Relaxed point defects in La15CuO24 (I4/m)

Each is one defect in a periodic cell, named by the atoms that it adds and removes. Nearby atoms may have rearranged, and its site needn't be the most stable one. Unless it was free, the lattice is the bulk crystal's, which may come from another functional.

One O vacancy (Cu2La30O47, charge +2), loosely relaxed in r2SCAN:
79
Lattice="0 0 9.5528 0 -11.885 0 11.885 0 0" pbc="T T T"
La 9.017 -9.323 0.037
O 9.932 -7.094 0.008
O 4.411 -7.037 0.023
Cu 5.945 -5.956 0.011
O 7.133 -2.014 0.027
O 1.965 -4.752 0.105
O 4.838 -4.447 0.099
O 10.584 -4.435 1.31
O 1.42 -1.451 1.445
O 4.43 -1.358 1.423
O 7.476 -10.531 1.461
O 10.495 -10.388 1.55
O 10.314 -1.465 1.517
O 1.725 -10.12 1.716
La 3.261 -5.657 1.937
La 5.825 -8.79 1.953
La 8.869 -6.065 1.953
La 6.102 -3.071 1.968
La 11.795 -2.907 2.721
La 8.998 -11.789 2.811
La 2.897 -0.129 2.806
La 0.056 -9.26 3.058
O 7.387 -7.491 3.223
O 4.338 -7.356 3.194
O 7.529 -4.518 3.245
O 4.652 -10.39 3.305
O 10.452 -7.353 3.297
O 1.567 -4.661 3.325
O 4.529 -4.348 3.292
O 7.302 -1.518 3.336
O 10.687 -3.963 4.604
O 1.505 -10.872 4.725
O 7.951 -10.66 4.749
La 3.42 -8.852 4.739
O 1.062 -1.595 4.738
O 3.924 -1.224 4.729
La 8.817 -8.466 4.767
O 1.199 -7.988 4.784
La 11.871 -5.958 4.843
La 5.951 -5.926 4.766
La 3.002 -3.42 4.846
La 8.487 -3.066 4.799
Cu 11.879 -0.071 4.795
La 5.947 -0.008 4.846
O 10.812 -10.417 4.872
O 10.347 -1.122 4.875
O 7.31 -7.491 6.22
O 4.536 -10.387 6.287
O 4.338 -7.358 6.286
O 7.431 -4.569 6.254
O 4.483 -4.385 6.341
O 7.346 -1.515 6.338
O 10.385 -7.322 6.352
O 1.407 -4.615 6.413
La 11.667 -2.74 6.617
La 9.071 -11.692 6.708
La 2.814 -0.171 6.685
La 0.145 -9.034 6.827
La 5.802 -8.776 7.571
La 8.638 -6.132 7.623
La 6.089 -3.124 7.609
La 3.143 -5.81 7.657
O 10.352 -4.352 7.874
O 7.487 -10.45 8.038
O 1.382 -1.583 7.981
O 4.425 -1.393 8.003
O 1.6 -10.497 8.089
O 10.498 -10.309 8.083
O 10.347 -1.35 8.071
O 1.376 -7.483 8.27
La 11.77 -5.703 9.137
O 4.78 -9.899 9.535
La 2.661 -9.078 9.504
O 7.03 -7.472 9.458
O 7.461 -4.875 9.532
La 9.305 -2.865 9.505
La 2.882 -2.511 9.504
La 5.975 -0.004 9.487
La 11.824 -0.045 9.521

One La vacancy (Cu2La29O48, charge -3), loosely relaxed in r2SCAN:
79
Lattice="0 0 9.5528 0 -11.885 0 11.885 0 0" pbc="T T T"
La 5.909 -11.872 0.024
La 9 -9.348 0.006
La 11.871 -11.835 0.065
O 4.922 -4.358 0.131
La 2.418 -9.002 0.292
La 0.034 -6.021 0.306
O 10.356 -10.491 1.374
O 1.578 -10.684 1.495
O 7.404 -10.506 1.516
O 1.389 -1.657 1.48
O 10.295 -1.454 1.527
O 4.397 -1.403 1.534
O 10.469 -4.407 1.551
O 1.55 -7.23 1.706
La 3.256 -5.698 1.83
La 5.783 -8.762 1.897
La 8.677 -6.074 1.869
La 6.093 -3.068 1.956
La 9.104 -11.708 2.831
La 11.71 -2.787 2.868
La 2.728 -0.201 2.859
O 1.559 -4.472 3.147
O 4.514 -10.4 3.182
O 7.33 -7.509 3.224
O 4.398 -7.341 3.198
O 10.24 -7.116 3.193
O 7.507 -4.497 3.24
O 4.6 -4.364 3.338
O 7.334 -1.482 3.269
La 0.066 -6.067 4.43
La 5.938 -11.855 4.726
La 3.336 -8.832 4.668
La 8.974 -8.463 4.659
O 1.111 -1.488 4.69
O 10.382 -1.119 4.736
O 7.932 -10.653 4.75
La 5.96 -5.979 4.782
O 10.693 -4.031 4.793
La 3.064 -3.397 4.781
La 8.496 -3.039 4.759
O 3.965 -1.212 4.848
Cu 0 -11.869 4.865
O 1.517 -10.757 5.03
O 10.731 -10.45 5.098
O 1.6 -7.509 5.484
O 10.463 -7.321 6.115
O 1.471 -4.55 6.12
O 4.57 -10.345 6.183
O 7.453 -7.535 6.246
O 4.473 -7.397 6.172
O 7.501 -4.531 6.247
O 7.299 -1.534 6.237
O 4.465 -4.437 6.351
La 9.083 -11.698 6.704
La 11.734 -2.925 6.714
La 0.199 -9.061 6.758
La 2.84 -0.09 6.782
La 2.795 -6.05 7.325
La 8.91 -6.102 7.509
La 5.79 -8.762 7.567
La 6.078 -3.15 7.602
O 1.449 -1.612 7.964
O 10.298 -1.444 7.992
O 1.572 -10.464 8.146
O 7.421 -10.531 8.066
O 10.461 -10.313 8.064
O 10.53 -4.425 8.098
O 4.465 -1.373 8.089
O 1.209 -7.55 8.381
O 7.49 -4.859 9.408
O 1.989 -4.775 9.354
O 4.698 -9.859 9.495
O 6.992 -7.468 9.523
O 9.861 -7.118 9.472
O 4.415 -6.981 9.47
Cu 5.942 -5.923 9.492
La 9.353 -2.905 9.54
La 2.875 -2.594 9.498
O 7.14 -1.988 9.543

One Cu vacancy (CuLa30O48, charge -3), loosely relaxed in r2SCAN:
79
Lattice="0 0 9.5528 0 -11.885 0 11.885 0 0" pbc="T T T"
La 8.996 -9.383 0.001
O 4.407 -7.011 0.002
La 11.882 -5.944 0.008
O 4.874 -4.409 0
La 9.379 -2.891 0
O 7.157 -2.008 0
O 1.558 -10.493 1.505
O 7.454 -10.511 1.482
O 10.493 -10.329 1.507
O 1.379 -7.458 1.491
O 10.506 -4.424 1.492
O 1.394 -1.556 1.506
O 4.428 -1.375 1.482
O 10.33 -1.393 1.503
La 5.8 -8.781 1.938
La 8.779 -6.086 1.937
La 3.109 -5.799 1.941
La 6.083 -3.105 1.938
La 9.123 -11.731 2.924
La 0.157 -9.132 2.93
La 11.732 -2.749 2.934
La 2.762 -0.154 2.925
O 7.338 -7.48 3.229
O 4.405 -7.341 3.232
O 10.401 -7.278 3.247
O 1.486 -4.608 3.248
O 7.481 -4.546 3.231
O 4.546 -4.403 3.23
O 4.612 -10.4 3.252
O 7.272 -1.487 3.252
O 1.942 -10.7 4.769
O 7.909 -10.644 4.773
O 10.699 -9.943 4.778
La 3.439 -8.872 4.776
La 8.871 -8.446 4.771
O 1.242 -7.909 4.777
La 0.001 -5.942 4.763
La 5.941 -5.943 4.774
O 10.642 -3.976 4.776
La 3.013 -3.441 4.775
La 8.446 -3.013 4.775
O 1.188 -1.943 4.781
O 3.976 -1.243 4.774
O 9.944 -1.186 4.764
La 5.943 -0.002 4.78
O 4.608 -10.402 6.299
O 7.341 -7.48 6.319
O 4.403 -7.341 6.32
O 10.399 -7.274 6.294
O 1.485 -4.614 6.297
O 7.481 -4.545 6.319
O 4.546 -4.405 6.319
O 7.276 -1.487 6.3
La 9.131 -11.732 6.619
La 0.155 -9.124 6.625
La 11.732 -2.763 6.623
La 2.752 -0.157 6.62
La 5.798 -8.781 7.609
La 8.784 -6.084 7.612
La 3.103 -5.801 7.609
La 6.085 -3.107 7.613
O 1.558 -10.491 8.042
O 10.492 -10.33 8.045
O 1.392 -1.559 8.047
O 10.328 -1.397 8.043
O 7.46 -10.508 8.059
O 1.375 -7.456 8.069
O 10.514 -4.427 8.069
O 4.425 -1.38 8.06
O 7.01 -7.478 9.549
O 9.876 -7.159 9.55
La 0.001 0.001 9.55
La 5.941 -0.001 9.541
O 4.726 -9.878 9.551
La 2.502 -8.997 9.551
Cu 5.942 -5.944 9.552
O 7.476 -4.876 9.55
O 2.008 -4.73 9.55
La 2.889 -2.506 9.551

One Cu vacancy (CuLa30O48, charge -2, atomic moments summing to 0.9 μB), loosely relaxed in r2SCAN:
79
Lattice="0 0 9.5528 0 -11.885 0 11.885 0 0" pbc="T T T"
La 2.509 -8.999 0
O 4.408 -7.011 0.001
Cu 5.942 -5.944 -0.001
La 11.883 -5.943 0.009
La 9.375 -2.888 0
O 7.153 -2.011 -0.001
O 1.559 -10.494 1.508
O 7.454 -10.51 1.484
O 10.49 -10.326 1.51
O 1.382 -7.458 1.493
O 10.503 -4.427 1.494
O 1.395 -1.561 1.51
O 4.428 -1.376 1.485
O 10.327 -1.393 1.507
La 5.799 -8.78 1.938
La 8.779 -6.088 1.939
La 3.108 -5.799 1.941
La 6.084 -3.107 1.936
La 9.106 -11.726 2.9
La 0.163 -9.116 2.908
La 11.725 -2.768 2.91
La 2.776 -0.159 2.903
O 7.34 -7.481 3.242
O 4.4 -7.347 3.248
O 7.485 -4.538 3.245
O 4.544 -4.404 3.242
O 4.6 -10.393 3.259
O 10.395 -7.289 3.253
O 1.492 -4.598 3.253
O 7.283 -1.496 3.259
O 1.885 -10.679 4.771
O 7.914 -10.655 4.769
O 10.682 -9.987 4.779
La 3.436 -8.875 4.774
La 8.866 -8.454 4.773
O 1.235 -7.908 4.777
La 0.001 -5.944 4.767
La 5.941 -5.943 4.774
O 10.651 -3.978 4.777
La 3.019 -3.432 4.775
La 8.45 -3.011 4.776
O 1.204 -1.9 4.778
O 3.971 -1.23 4.774
O 10 -1.208 4.765
La 5.944 -0.001 4.781
O 4.596 -10.394 6.294
O 7.341 -7.479 6.307
O 4.398 -7.348 6.306
O 10.394 -7.285 6.291
O 1.491 -4.601 6.291
O 7.486 -4.538 6.304
O 4.544 -4.405 6.306
O 7.29 -1.494 6.295
La 9.118 -11.722 6.64
La 0.159 -9.111 6.645
La 11.727 -2.775 6.646
La 2.765 -0.164 6.644
La 5.798 -8.777 7.612
La 8.784 -6.086 7.61
La 3.102 -5.799 7.608
La 6.085 -3.109 7.613
O 1.56 -10.491 8.04
O 10.493 -10.327 8.043
O 1.393 -1.562 8.045
O 10.325 -1.395 8.04
O 7.46 -10.505 8.053
O 1.377 -7.455 8.066
O 10.509 -4.428 8.065
O 4.426 -1.381 8.055
O 7.476 -4.876 9.55
La 5.942 -0.001 9.538
O 4.732 -9.876 9.552
La 8.999 -9.375 9.551
O 7.009 -7.479 9.551
O 9.874 -7.154 9.551
O 2.01 -4.734 9.551
O 4.875 -4.408 9.551
La 2.887 -2.513 9.551
La 0.001 0 9.551

One interstitial La atom (Cu2La31O48, charge +3), relaxed in r2SCAN:
81
Lattice="0 0 9.5528 0 -11.885 0 11.885 0 0" pbc="T T T"
O 4.635 -9.928 0.001
La 9.007 -9.391 0.025
La 2.509 -8.95 0.012
O 7.034 -7.46 0.009
O 9.863 -7.158 0.014
O 4.443 -7.06 0.022
La 0.006 -5.96 0.047
Cu 5.946 -5.954 0.014
O 7.452 -4.853 0.021
O 2.029 -4.754 0.018
O 4.857 -4.45 0.016
La 9.389 -2.967 0.011
La 2.888 -2.523 0.019
O 7.262 -1.991 0.005
La 0.002 -0.019 0.017
La 5.948 -0.017 0.04
O 7.439 -10.521 1.532
O 1.583 -10.41 1.515
O 10.492 -10.443 1.512
O 1.402 -1.48 1.511
O 10.309 -1.512 1.52
O 4.457 -1.398 1.53
O 1.251 -7.302 1.68
O 10.645 -4.62 1.679
La 8.586 -6.211 1.885
La 3.313 -5.701 1.882
La 5.721 -8.809 1.966
La 6.175 -3.108 1.969
La 9.009 -11.798 2.83
La 2.886 -0.124 2.829
La 0.096 -9.277 2.898
La 11.8 -2.649 2.896
O 10.201 -7.558 3.107
O 1.697 -4.364 3.113
O 4.53 -10.349 3.311
O 7.248 -7.529 3.282
O 4.318 -7.354 3.278
La 0.012 -5.967 3.34
O 7.581 -4.56 3.281
O 4.647 -4.387 3.287
O 7.368 -1.571 3.316
O 1.452 -10.712 4.78
O 7.95 -10.732 4.799
O 10.744 -10.444 4.785
La 3.314 -8.762 4.787
La 8.735 -8.536 4.786
O 0.966 -7.715 4.802
La 5.95 -5.957 4.791
O 10.933 -4.199 4.803
La 3.158 -3.377 4.793
La 8.584 -3.154 4.794
O 1.152 -1.467 4.782
O 3.949 -1.183 4.8
O 10.446 -1.199 4.788
Cu 0.006 -0.012 4.783
La 5.951 -0.019 4.75
O 4.55 -10.353 6.23
O 7.353 -1.566 6.237
O 7.247 -7.529 6.293
O 4.301 -7.366 6.319
La 11.878 -5.947 6.314
O 7.59 -4.55 6.322
O 4.646 -4.39 6.294
O 10.191 -7.555 6.462
O 1.699 -4.356 6.468
La 0.09 -9.273 6.681
La 11.809 -2.627 6.681
La 8.985 -11.79 6.764
La 2.915 -0.117 6.766
La 5.726 -8.83 7.601
La 6.168 -3.086 7.604
La 8.576 -6.219 7.704
La 3.311 -5.7 7.705
O 1.242 -7.294 7.934
O 10.65 -4.615 7.936
O 1.595 -10.395 8.047
O 7.442 -10.527 8.087
O 10.489 -10.437 8.076
O 1.407 -1.471 8.074
O 10.305 -1.512 8.053
O 4.458 -1.387 8.083

One interstitial Cu atom (Cu3La30O48, charge +3), loosely relaxed in r2SCAN:
81
Lattice="0 0 9.5528 0 -11.885 0 11.885 0 0" pbc="T T T"
O 4.687 -9.894 0.028
O 7.04 -7.447 0.029
O 9.894 -7.105 0.035
O 4.426 -7.037 0.025
Cu 5.943 -5.944 0.022
O 1.996 -4.781 0.036
O 7.46 -4.85 0.023
O 4.847 -4.439 0.04
O 7.199 -1.991 0.032
La 11.883 -5.937 0.494
O 1.605 -10.467 1.435
O 10.285 -1.419 1.432
O 7.458 -10.492 1.48
O 10.506 -10.373 1.468
O 1.383 -1.514 1.469
O 4.427 -1.393 1.481
O 1.437 -7.47 1.566
O 10.446 -4.409 1.572
La 8.639 -6.122 1.939
La 3.252 -5.764 1.942
La 5.79 -8.805 1.972
La 6.095 -3.08 1.972
La 9.021 -11.738 2.796
La 0.183 -9.188 2.831
La 11.705 -2.694 2.835
La 2.864 -0.147 2.799
O 10.358 -7.374 3.204
O 1.531 -4.506 3.203
O 4.556 -10.367 3.3
O 7.356 -7.543 3.335
O 4.427 -7.326 3.309
O 7.459 -4.562 3.311
O 4.53 -4.343 3.339
O 7.331 -1.517 3.298
La 0.003 -5.941 4.285
O 1.508 -10.792 4.736
O 7.945 -10.638 4.749
O 10.798 -10.364 4.748
O 1.164 -7.936 4.738
O 10.722 -3.947 4.742
O 1.09 -1.52 4.748
O 10.379 -1.092 4.734
La 3.403 -8.809 4.785
La 8.828 -8.496 4.782
La 5.94 -5.941 4.815
La 3.06 -3.389 4.787
La 8.48 -3.072 4.786
O 3.944 -1.248 4.754
Cu 0.001 0 4.75
La 5.945 0 4.786
O 4.579 -10.372 6.267
O 4.393 -7.352 6.341
O 7.495 -4.532 6.342
O 7.305 -1.515 6.272
O 7.431 -7.533 6.351
O 10.572 -7.103 6.437
O 1.315 -4.78 6.439
O 4.457 -4.349 6.353
La 0.161 -9.161 6.616
La 11.727 -2.721 6.616
La 9.022 -11.743 6.71
La 2.864 -0.144 6.714
Cu 0.001 -5.942 7.169
La 5.8 -8.804 7.617
La 6.086 -3.083 7.621
La 8.668 -6.105 7.714
La 3.221 -5.778 7.71
O 1.166 -7.259 7.891
O 10.726 -4.623 7.895
O 1.591 -10.397 7.971
O 10.475 -10.336 7.987
O 1.411 -1.55 7.992
O 10.295 -1.488 7.971
O 7.457 -10.516 8.061
O 4.43 -1.369 8.064
La 5.944 -11.883 9.534
La 9.021 -9.348 9.547
La 2.551 -8.996 9.535
La 9.331 -2.89 9.533
La 2.867 -2.54 9.546
La 0.001 0.001 9.509

One interstitial Cu atom (Cu3La30O48, charge +2, atomic moments summing to 0.9 μB), loosely relaxed in r2SCAN:
81
Lattice="0 0 9.5528 0 -11.885 0 11.885 0 0" pbc="T T T"
O 4.696 -9.88 0.017
O 7.028 -7.457 0.036
O 9.89 -7.119 0.016
O 4.416 -7.023 0.008
Cu 5.943 -5.942 0.012
O 7.469 -4.862 0.007
O 1.997 -4.767 0.017
O 4.858 -4.428 0.041
O 7.188 -2.003 0.019
La -0.001 -5.943 0.476
O 1.59 -10.475 1.448
O 10.298 -1.41 1.447
O 7.454 -10.495 1.479
O 10.501 -10.368 1.477
O 1.387 -1.519 1.476
O 4.434 -1.389 1.478
O 1.444 -7.464 1.605
O 10.443 -4.418 1.603
La 8.645 -6.125 1.927
La 3.245 -5.76 1.93
La 5.786 -8.803 1.966
La 6.1 -3.083 1.967
La 9.021 -11.733 2.805
La 0.187 -9.181 2.841
La 11.702 -2.704 2.843
La 2.865 -0.151 2.803
O 10.361 -7.383 3.171
O 1.527 -4.501 3.17
O 4.56 -10.374 3.297
O 7.352 -7.53 3.325
O 4.426 -7.326 3.298
O 7.462 -4.56 3.299
O 4.534 -4.352 3.327
O 7.328 -1.512 3.297
La 0.002 -5.942 4.3
O 1.517 -10.801 4.735
O 10.37 -1.083 4.735
O 7.949 -10.64 4.756
O 10.808 -10.355 4.765
La 3.407 -8.812 4.775
La 8.847 -8.472 4.787
O 1.179 -7.939 4.759
La 5.941 -5.941 4.812
O 10.708 -3.946 4.758
La 3.04 -3.411 4.787
La 8.48 -3.073 4.776
O 1.08 -1.528 4.765
O 3.938 -1.243 4.758
Cu 0.001 0.001 4.762
La 5.946 0 4.806
O 4.573 -10.371 6.271
O 7.422 -7.524 6.343
O 4.384 -7.355 6.331
O 10.533 -7.121 6.319
O 1.353 -4.763 6.318
O 7.502 -4.53 6.33
O 4.465 -4.357 6.342
O 7.312 -1.516 6.273
La 9.037 -11.74 6.711
La 0.156 -9.096 6.656
La 11.732 -2.787 6.654
La 2.848 -0.147 6.715
Cu 0 -5.942 7.165
La 5.799 -8.787 7.619
La 6.087 -3.099 7.62
La 8.729 -6.1 7.677
La 3.159 -5.782 7.673
O 1.588 -10.402 7.984
O 10.474 -10.33 7.999
O 1.183 -7.293 8.009
O 10.706 -4.589 8.01
O 1.412 -1.558 8
O 10.299 -1.483 7.984
O 7.456 -10.513 8.057
O 4.433 -1.371 8.058
La 0.003 -11.884 9.514
La 5.943 -11.882 9.521
La 9.015 -9.346 9.548
La 2.531 -8.978 9.546
La 9.351 -2.908 9.544
La 2.873 -2.539 9.546

O in place of one La atom (Cu2La29O49, charge +1, atomic moments summing to 1.8 μB), loosely relaxed in r2SCAN:
80
Lattice="0 0 9.5528 0 -11.885 0 11.885 0 0" pbc="T T T"
La 9.004 -9.365 0.007
O 9.896 -7.18 0.031
O 4.545 -7.024 0.005
La 2.875 -2.513 0.004
O 7.13 -1.962 0.003
La 11.722 -0.142 0.033
O 2.202 -9.685 0.055
O 2.017 -4.692 0.053
La 6.021 -0.008 0.053
O 1.733 -10.345 1.159
O 1.15 -7.219 1.426
O 10.507 -4.433 1.399
O 7.489 -10.509 1.52
O 10.547 -10.375 1.51
O 1.402 -1.477 1.534
O 10.307 -1.47 1.497
O 4.41 -1.407 1.556
La 5.717 -8.732 1.917
La 8.795 -6.1 1.959
La 3.004 -5.889 1.951
La 6.071 -3.173 1.972
La 0.085 -8.752 2.68
La 11.756 -2.944 2.815
La 9.118 -11.749 2.854
La 2.886 -0.214 2.912
O 7.309 -7.512 3.227
O 4.523 -4.425 3.247
O 4.547 -10.407 3.269
O 4.344 -7.389 3.277
O 10.307 -7.313 3.322
O 7.507 -4.539 3.267
O 7.338 -1.52 3.272
O 1.502 -4.616 3.402
O 1.168 -7.942 4.624
O 10.715 -3.949 4.742
O 1.112 -1.522 4.728
La 6.011 -0.005 4.719
Cu 0.047 -11.862 4.805
O 7.988 -10.713 4.775
O 10.858 -10.334 4.832
La 3.376 -8.862 4.773
La 8.791 -8.495 4.762
La 5.913 -5.968 4.756
La 3.059 -3.435 4.785
La 8.49 -3.073 4.784
O 3.971 -1.201 4.811
O 10.4 -1.06 4.823
O 1.609 -10.83 4.923
La 0.097 -5.91 5.161
O 4.596 -10.399 6.265
O 7.29 -7.519 6.275
O 4.337 -7.375 6.282
O 10.289 -7.44 6.31
O 7.487 -4.555 6.277
O 4.537 -4.429 6.296
O 7.338 -1.51 6.266
O 1.558 -4.356 6.365
La 9.073 -11.708 6.713
La 0.126 -9 6.7
La 11.734 -2.706 6.66
La 2.968 -0.175 6.726
O 1.079 -7.02 7.476
La 5.731 -8.758 7.618
La 8.697 -6.144 7.606
La 6.074 -3.14 7.571
La 3.135 -5.83 7.662
O 10.445 -4.413 7.902
O 7.491 -10.501 8.079
O 10.578 -10.362 8.062
O 1.389 -1.388 8.057
O 4.445 -1.402 8.077
O 10.302 -1.408 8.073
O 1.741 -10.27 8.46
La 11.87 -5.901 9.372
O 4.838 -10.02 9.543
O 7.086 -7.439 9.516
Cu 6.006 -5.918 9.545
O 7.512 -4.8 9.539
O 4.898 -4.411 9.518
La 9.334 -2.978 9.515

O in place of one La atom (Cu2La29O49, charge +3), loosely relaxed in r2SCAN:
80
Lattice="0 0 9.5528 0 -11.885 0 11.885 0 0" pbc="T T T"
O 7.431 -4.845 0.025
La 2.56 -9.135 0.116
La 9.19 -2.77 0.15
La 5.942 -11.878 0.155
O 1.408 -10.66 1.5
O 7.475 -10.452 1.491
O 10.415 -10.173 1.5
O 1.383 -1.684 1.546
O 4.393 -1.373 1.538
O 10.325 -1.253 1.459
La 5.802 -8.688 1.862
La 8.792 -6.016 2.013
O 9.926 -4.015 2.009
La 6.014 -3.153 1.96
O 1.929 -7.918 2.066
La 2.983 -5.908 2.08
La 9.105 -11.638 2.838
La 2.719 -0.206 2.849
La 0.142 -9.11 2.897
La 11.656 -2.755 2.885
O 4.507 -10.365 3.049
O 7.344 -1.503 3.05
O 7.401 -7.503 3.202
O 4.418 -4.385 3.215
O 4.504 -7.277 3.263
O 10.393 -7.292 3.293
O 1.385 -4.587 3.271
O 7.338 -4.597 3.296
La 5.912 -11.858 4.54
La 3.348 -8.831 4.586
La 8.481 -3.051 4.631
O 1.487 -10.75 4.736
La 5.887 -5.957 4.75
O 10.37 -1.079 4.731
Cu 11.865 -11.851 4.778
O 7.911 -10.659 4.802
O 10.773 -10.352 4.766
La 8.831 -8.473 4.762
La 11.799 -5.929 4.782
La 2.993 -3.41 4.762
O 1.069 -1.485 4.805
O 3.947 -1.24 4.804
O 1.237 -7.816 5.041
O 10.611 -3.948 5.021
O 4.559 -10.37 6.057
O 7.238 -1.495 6.055
O 4.338 -7.422 6.182
O 4.47 -4.423 6.245
O 7.304 -7.476 6.256
O 10.272 -7.308 6.343
O 1.431 -4.539 6.302
O 7.526 -4.46 6.285
La 8.972 -11.77 6.712
La 11.762 -2.724 6.697
La 2.852 -0.08 6.705
La 0.151 -9.019 6.832
La 2.926 -6.031 7.362
La 6.005 -2.964 7.396
La 5.741 -8.883 7.475
La 8.605 -6.06 7.504
O 10.192 -1.568 7.986
O 1.388 -1.524 8.04
O 7.458 -10.554 8.117
O 1.517 -10.523 8.06
O 10.413 -10.371 8.064
O 4.393 -1.268 8.1
O 1.548 -7.677 8.182
O 10.678 -4.604 8.421
O 11.243 -5.645 9.166
O 4.755 -9.943 9.413
O 7.001 -2.056 9.435
La 11.842 -11.876 9.538
La 8.937 -9.351 9.514
O 7.265 -7.438 9.462
O 4.622 -7.198 9.519
O 10.309 -6.602 9.455
Cu 6.035 -6.052 9.504
O 3.427 -4.755 9.456
O 4.873 -4.522 9.487
La 2.903 -2.371 9.53

O in place of one La atom (Cu2La29O49, charge -1), loosely relaxed in r2SCAN:
80
Lattice="0 0 9.5528 0 -11.885 0 11.885 0 0" pbc="T T T"
La 9.009 -9.381 0.01
La 2.829 -2.535 0.011
O 7.101 -2.037 0.015
La 2.564 -8.956 0.102
La 11.812 -5.884 0.142
O 4.889 -4.405 0.179
O 10.409 -10.568 1.329
O 7.425 -10.532 1.463
O 10.462 -4.414 1.499
O 10.234 -1.519 1.465
O 1.344 -1.316 1.477
O 4.333 -1.385 1.575
La 3.292 -5.679 1.834
La 5.78 -8.822 1.934
La 8.65 -6.098 1.869
O 1.359 -7.346 2.046
La 6.068 -3.043 1.982
O 0.95 -8.748 2.14
O 2.181 -9.546 2.42
La 9.073 -11.745 2.795
La 11.69 -2.767 2.845
La 2.807 -0.176 2.97
O 1.559 -4.467 3.055
O 7.318 -7.543 3.196
O 4.39 -7.33 3.193
O 10.212 -7.096 3.205
O 7.477 -4.514 3.224
O 4.62 -10.477 3.268
O 4.554 -4.386 3.291
O 7.311 -1.499 3.309
La 0.049 -6.087 4.431
La 8.985 -8.498 4.623
O 7.935 -10.687 4.714
La 3.322 -8.844 4.687
O 10.698 -4.019 4.729
O 1.095 -1.507 4.67
O 10.375 -1.126 4.697
La 5.946 -6.014 4.758
La 3.036 -3.409 4.76
La 8.468 -3.074 4.761
O 3.915 -1.199 4.8
La 5.955 -0.001 4.815
Cu 11.872 -11.882 4.886
O 10.735 -10.453 5.111
O 1.497 -10.795 5.162
O 1.593 -7.52 5.54
O 10.472 -7.368 6.125
O 1.455 -4.553 6.104
O 7.451 -7.576 6.207
O 4.478 -7.388 6.199
O 7.486 -4.577 6.239
O 4.523 -10.385 6.257
O 4.443 -4.431 6.319
O 7.289 -1.578 6.284
La 9.062 -11.72 6.656
La 11.714 -2.942 6.661
La 0.178 -9.067 6.771
La 2.828 -0.125 6.83
La 2.822 -6.016 7.302
La 5.817 -8.783 7.535
La 8.849 -6.151 7.483
La 6.053 -3.215 7.614
O 7.42 -10.569 8.029
O 10.438 -10.36 8.031
O 1.387 -1.651 7.977
O 10.271 -1.472 7.987
O 10.559 -4.488 8.089
O 4.423 -1.432 8.111
O 1.563 -10.529 8.354
O 1.246 -7.528 8.432
O 7.445 -4.912 9.361
O 1.98 -4.755 9.416
La 11.677 -0.105 9.45
O 4.691 -9.919 9.49
O 6.953 -7.508 9.491
O 9.845 -7.134 9.453
O 4.346 -7.023 9.493
Cu 5.904 -5.964 9.488
La 9.284 -2.974 9.505
La 5.948 -0.013 9.518

O in place of one La atom (Cu2La29O49, charge -3), loosely relaxed in r2SCAN:
80
Lattice="0 0 9.5528 0 -11.885 0 11.885 0 0" pbc="T T T"
La 8.986 -9.375 0.016
O 4.387 -7.023 0.032
O 7.114 -2.022 -0.001
La 5.894 -0.02 0.003
La 11.831 -11.864 0.075
La 11.822 -5.91 0.105
La 2.466 -9.119 0.228
O 4.889 -4.396 0.174
O 10.329 -10.514 1.387
O 1.557 -10.719 1.468
O 7.374 -10.553 1.487
O 10.465 -4.413 1.489
O 1.356 -1.66 1.464
O 10.255 -1.48 1.512
O 4.372 -1.414 1.523
O 1.378 -7.347 1.588
La 5.782 -8.773 1.871
La 8.71 -6.097 1.9
La 3.199 -5.746 1.922
La 6.055 -3.093 1.967
La 9.061 -11.735 2.813
La 11.693 -2.818 2.858
La 2.709 -0.213 2.853
O 1.655 -7.419 3.047
O 4.458 -10.382 3.142
O 7.373 -7.577 3.171
O 4.514 -7.32 3.219
O 7.492 -4.521 3.239
O 1.558 -4.439 3.181
O 10.227 -7.074 3.28
O 4.561 -4.383 3.34
O 7.307 -1.509 3.267
La 0.089 -6.098 4.517
La 3.261 -8.768 4.615
La 8.995 -8.495 4.649
La 5.914 -11.855 4.706
O 7.915 -10.679 4.737
O 1.094 -1.485 4.682
O 10.365 -1.113 4.73
La 5.962 -6.01 4.771
O 10.686 -4.007 4.775
La 3.054 -3.412 4.82
La 8.479 -3.055 4.768
O 3.952 -1.229 4.825
Cu 11.868 -11.864 4.868
O 1.492 -10.752 5.04
O 10.718 -10.448 5.136
O 1.622 -7.496 5.705
O 4.549 -10.38 6.153
O 7.433 -7.561 6.196
O 4.475 -7.412 6.162
O 10.432 -7.367 6.192
O 1.462 -4.567 6.186
O 7.272 -1.554 6.234
O 7.499 -4.549 6.253
O 4.464 -4.466 6.362
La 9.07 -11.72 6.687
La 11.713 -2.906 6.682
La 0.179 -9.082 6.801
La 2.824 -0.113 6.751
La 2.825 -6.097 7.362
La 5.793 -8.82 7.503
La 8.807 -6.147 7.524
La 6.061 -3.185 7.607
O 1.435 -1.645 7.943
O 7.425 -10.551 8.046
O 10.271 -1.477 7.977
O 1.569 -10.507 8.144
O 10.444 -10.35 8.085
O 10.518 -4.471 8.077
O 4.446 -1.41 8.074
O 1.216 -7.584 8.47
O 4.701 -9.902 9.427
O 7.455 -4.886 9.396
O 1.986 -4.794 9.408
O 6.963 -7.498 9.454
O 9.821 -7.131 9.482
Cu 5.912 -5.953 9.524
La 9.313 -2.915 9.515
La 2.851 -2.617 9.499
